Relaxed structures from a DFT study of TiF4 adsorbed on bare Rh(111)

They can include metastable forms and reference structures, such as a clean host or a free molecule. Learned potentials proposed many of the starting structures, and made any amorphous part.

A slab (F4Rh64Ti), relaxed in r2SCAN+rVV10 with the first 32 atoms held:
69
Lattice="10.7142 0 0 -5.3571 9.2788 0 0 0 23" pbc="T T F"
Rh 0 1.546 5
Rh 2.679 1.546 5
Rh 5.357 1.546 5
Rh 8.036 1.546 5
Rh -1.339 3.866 5
Rh 1.339 3.866 5
Rh 4.018 3.866 5
Rh 6.696 3.866 5
Rh -2.679 6.186 5
Rh 0 6.186 5
Rh 2.679 6.186 5
Rh 5.357 6.186 5
Rh -4.018 8.506 5
Rh -1.339 8.506 5
Rh 1.339 8.506 5
Rh 4.018 8.506 5
Rh 1.339 0.773 7.187
Rh 4.018 0.773 7.187
Rh 6.696 0.773 7.187
Rh 9.375 0.773 7.187
Rh 0 3.093 7.187
Rh 2.679 3.093 7.187
Rh 5.357 3.093 7.187
Rh 8.036 3.093 7.187
Rh -1.339 5.413 7.187
Rh 1.339 5.413 7.187
Rh 4.018 5.413 7.187
Rh 6.696 5.413 7.187
Rh -2.679 7.732 7.187
Rh 0 7.732 7.187
Rh 2.679 7.732 7.187
Rh 5.357 7.732 7.187
Rh 8.03 0.001 9.328
Rh 10.712 0.001 9.327
Rh 1.335 2.322 9.329
Rh 4.013 2.32 9.331
Rh 6.692 2.322 9.329
Rh 9.371 2.324 9.328
Rh -2.679 4.647 9.34
Rh -0.009 4.648 9.34
Rh 2.671 4.644 9.33
Rh 5.354 4.643 9.331
Rh -4.015 6.962 9.339
Rh 1.327 6.963 9.34
Rh 4.013 6.962 9.329
Rh -2.68 9.275 9.338
Rh -0.007 9.275 9.34
Rh -1.345 6.962 9.39
Rh 8.03 1.549 11.485
Rh -0.01 1.551 11.483
Rh 2.667 1.563 11.479
Rh 5.355 1.562 11.48
Rh -1.345 3.848 11.477
Rh 1.34 3.857 11.48
Rh 4.011 3.87 11.485
Rh 6.682 3.86 11.48
Rh 2.687 6.189 11.48
Rh 5.337 6.188 11.479
Rh -4.048 8.523 11.479
Rh 1.352 8.52 11.477
Rh 4.009 8.512 11.483
Rh -2.714 6.175 11.552
Rh 0.027 6.17 11.554
Rh -1.348 8.542 11.552
F -2.929 6.066 13.845
F -1.359 8.782 13.847
F 0.209 6.064 13.851
Ti -1.359 6.97 13.989
F -1.365 6.971 15.753

A slab (F4Rh64Ti), relaxed in rev-vdW-DF2 with the first 32 atoms held:
69
Lattice="10.7806 0 0 -5.3903 9.3363 0 0 0 23.1426" pbc="T T F"
Rh 0 1.556 5.031
Rh 2.696 1.556 5.031
Rh 5.39 1.556 5.031
Rh 8.086 1.556 5.031
Rh -1.347 3.89 5.031
Rh 1.347 3.89 5.031
Rh 4.043 3.89 5.031
Rh 6.737 3.89 5.031
Rh -2.696 6.224 5.031
Rh 0 6.224 5.031
Rh 2.696 6.224 5.031
Rh 5.39 6.224 5.031
Rh -4.043 8.559 5.031
Rh -1.347 8.559 5.031
Rh 1.347 8.559 5.031
Rh 4.043 8.559 5.031
Rh 1.347 0.778 7.232
Rh 4.043 0.778 7.232
Rh 6.737 0.778 7.232
Rh 9.433 0.778 7.232
Rh 0 3.112 7.232
Rh 2.696 3.112 7.232
Rh 5.39 3.112 7.232
Rh 8.086 3.112 7.232
Rh -1.347 5.447 7.232
Rh 1.347 5.447 7.232
Rh 4.043 5.447 7.232
Rh 6.738 5.447 7.232
Rh -2.696 7.78 7.232
Rh 0 7.78 7.232
Rh 2.696 7.78 7.232
Rh 5.39 7.78 7.232
Rh 2.691 0.003 9.391
Rh 5.384 0.004 9.391
Rh 8.077 0.007 9.391
Rh 10.773 0.005 9.392
Rh 1.339 2.34 9.391
Rh 4.039 2.34 9.393
Rh 6.735 2.348 9.409
Rh 9.426 2.329 9.375
Rh -2.696 4.676 9.416
Rh -0.006 4.674 9.392
Rh 2.689 4.67 9.397
Rh 5.404 4.663 9.422
Rh -1.353 6.997 9.421
Rh 1.324 6.994 9.424
Rh 4.036 7.002 9.388
Rh 6.736 7.003 9.396
Rh 8.089 1.548 11.554
Rh -0.01 1.564 11.561
Rh 2.688 1.564 11.554
Rh 5.379 1.558 11.554
Rh -1.331 3.867 11.589
Rh 1.353 3.881 11.556
Rh 4.029 3.894 11.561
Rh 6.726 3.887 11.619
Rh 0.013 6.227 11.618
Rh 2.698 6.231 11.557
Rh 5.357 6.245 11.553
Rh -2.737 6.293 11.59
Rh -4.064 8.589 11.551
Rh -1.352 8.594 11.553
Rh 1.345 8.57 11.556
Rh 4.03 8.567 11.554
F 7.221 3.86 13.784
F -0.24 5.776 13.772
F -2.755 6.307 13.828
Ti -1.819 4.674 13.851
F -1.215 3.648 15.164

A slab (F4Rh64Ti), relaxed in vdW-DF2 with the first 32 atoms held:
69
Lattice="11.1738 0 0 -5.5869 9.6768 0 0 0 23.9867" pbc="T T F"
Rh 0 1.612 5.214
Rh 2.794 1.612 5.214
Rh 5.587 1.612 5.214
Rh 8.381 1.612 5.214
Rh -1.396 4.032 5.214
Rh 1.396 4.032 5.214
Rh 4.19 4.032 5.214
Rh 6.983 4.032 5.214
Rh -2.794 6.451 5.214
Rh 0 6.451 5.214
Rh 2.794 6.451 5.214
Rh 5.587 6.451 5.214
Rh -4.19 8.871 5.214
Rh -1.396 8.871 5.214
Rh 1.396 8.871 5.214
Rh 4.19 8.871 5.214
Rh 1.396 0.806 7.495
Rh 4.19 0.806 7.495
Rh 6.983 0.806 7.495
Rh 9.777 0.806 7.495
Rh 0 3.226 7.495
Rh 2.794 3.226 7.495
Rh 5.587 3.226 7.495
Rh 8.381 3.226 7.495
Rh -1.396 5.645 7.495
Rh 1.396 5.645 7.495
Rh 4.19 5.645 7.495
Rh 6.983 5.645 7.495
Rh -2.794 8.064 7.495
Rh 0 8.064 7.495
Rh 2.794 8.064 7.495
Rh 5.587 8.064 7.495
Rh 2.79 0.002 9.729
Rh 5.582 0.003 9.728
Rh 8.372 0.007 9.728
Rh 11.166 0.006 9.729
Rh 1.388 2.425 9.729
Rh 4.188 2.425 9.731
Rh 6.983 2.434 9.746
Rh 9.771 2.418 9.715
Rh -0.01 4.841 9.729
Rh 2.788 4.84 9.735
Rh -4.189 7.256 9.738
Rh 4.185 7.256 9.724
Rh -2.789 4.845 9.757
Rh 5.607 4.83 9.768
Rh -1.402 7.248 9.762
Rh 1.369 7.246 9.767
Rh -0.011 1.624 11.982
Rh 2.787 1.62 11.973
Rh 5.575 1.613 11.972
Rh 8.385 1.605 11.968
Rh 1.403 4.017 11.972
Rh 4.173 4.037 11.981
Rh 6.963 4.026 12.037
Rh -2.845 6.538 12.005
Rh 0.024 6.456 12.036
Rh 2.8 6.461 11.976
Rh 5.549 6.475 11.972
Rh -4.216 8.908 11.97
Rh -1.398 8.912 11.972
Rh 1.398 8.885 11.976
Rh 4.177 8.882 11.972
Rh -1.38 4.01 12.053
F 7.569 3.971 14.269
F -0.261 5.922 14.257
F -2.82 6.474 14.341
Ti -1.865 4.827 14.379
F -1.243 3.776 15.704
